Relaxed crystal structures

TbInF6 (Fm-3m), relaxed in r2SCAN:
{"group": "Fm-3m", "cell": {"a": 8.517}, "sites": [["Tb", "4a", 0, 0, 0], ["In", "4b", 0.5, 0.5, 0.5], ["F", "24e", 0.2566, 0, 0]]}

BeHfF6 (Fm-3m), relaxed in r2SCAN:
{"group": "Fm-3m", "cell": {"a": 7.482}, "sites": [["Be", "4a", 0, 0, 0], ["Hf", "4b", 0.5, 0.5, 0.5], ["F", "24e", 0.2334, 0, 0]]}

MgHfF6 (P42/m), relaxed in r2SCAN:
{"group": "P4_2/m", "cell": {"a": 4.821, "c": 7.519}, "sites": [["Hf", "2e", 0, 0, 0.25], ["Mg", "2b", 0.5, 0.5, 0], ["F", "4j", 0.1923, 0.1788, 0], ["F", "8k", 0.267, 0.7132, 0.1672]]}
